Relaxed point defects in ZnInS2Cl (I-4)

Each is one defect in a periodic cell, named by the atoms that it adds and removes. Nearby atoms may have rearranged, and its site needn't be the most stable one. Unless it was free, the lattice is the bulk crystal's, which may come from another functional.

Li in place of one Zn atom (Cl16In16LiS32Zn15, charge +1), relaxed in r2SCAN:
80
Lattice="0 11.1722 0 11.1722 0 0 2.793 2.793 -15.8721" pbc="T T T"
Zn 2.818 2.869 -15.869
Zn 2.799 8.391 -15.852
Zn 8.425 8.411 -15.854
S 9.833 4.217 -14.669
S 4.239 4.281 -14.678
S 7.004 7 -14.654
S 4.238 9.814 -14.666
S 6.997 12.558 -14.663
S 12.559 12.617 -14.681
S 12.564 6.998 -14.615
S 9.847 9.804 -14.615
In 5.639 2.871 -13.22
In 8.436 5.616 -13.18
In 5.608 8.394 -13.158
In 2.814 11.233 -13.231
In 8.418 11.194 -13.163
In 11.197 2.833 -13.133
In 2.816 5.605 -13.146
In 11.222 8.404 -13.087
S 7.092 4.153 -11.689
S 4.198 7.019 -11.659
S 4.137 12.715 -11.718
S 12.633 4.187 -11.632
S 9.758 7.036 -11.634
S 7.029 9.779 -11.646
S 12.69 9.827 -11.638
S 9.767 12.618 -11.649
Zn 5.651 11.342 -10.754
Zn 5.749 5.662 -10.587
Zn 11.177 5.595 -10.506
Zn 11.223 11.231 -10.508
Cl 4.034 9.824 -9.387
Cl 9.884 4.24 -9.163
Cl 6.946 6.978 -9.227
Cl 12.474 6.96 -9.17
Cl 9.925 9.847 -9.193
Cl 4.427 4.362 -9.109
Cl 6.819 12.459 -9.142
Cl 12.481 12.577 -9.132
Zn 5.547 2.755 -7.966
Zn 11.218 8.424 -7.977
Zn 11.167 2.822 -7.924
Cl 5.08 9.744 -7.697
Li 5.862 6.108 -7.428
Cl 9.663 7.178 -6.792
Cl 9.721 1.521 -6.711
Cl 4.094 1.59 -6.69
Cl 7.02 4.037 -6.716
Cl 1.371 4.125 -6.668
Cl 1.45 9.642 -6.679
Cl 3.878 6.737 -6.493
Zn 8.444 2.782 -5.287
Zn 2.758 2.884 -5.329
Zn 2.775 8.295 -5.333
Zn 8.769 8.192 -5.01
S 4.21 9.783 -4.254
S 1.384 1.385 -4.219
S 6.983 1.355 -4.224
S 4.231 4.241 -4.176
S 9.819 4.271 -4.213
S 7.03 6.989 -4.246
S 1.307 6.96 -4.115
S 9.917 9.891 -4.147
In 5.596 2.791 -2.719
In 11.211 2.829 -2.722
In 2.805 5.607 -2.68
In 8.401 5.575 -2.659
In 5.598 8.412 -2.738
In 2.823 11.192 -2.738
In 8.395 11.214 -2.664
In 11.233 8.414 -2.577
S 4.204 1.407 -1.224
S 9.778 1.481 -1.216
S 1.429 4.186 -1.192
S 7.011 4.166 -1.209
S 4.227 7.025 -1.226
S 9.739 7.032 -1.165
S 7.031 9.747 -1.228
S 1.479 9.822 -1.159
Zn 5.621 0.002 -0.001
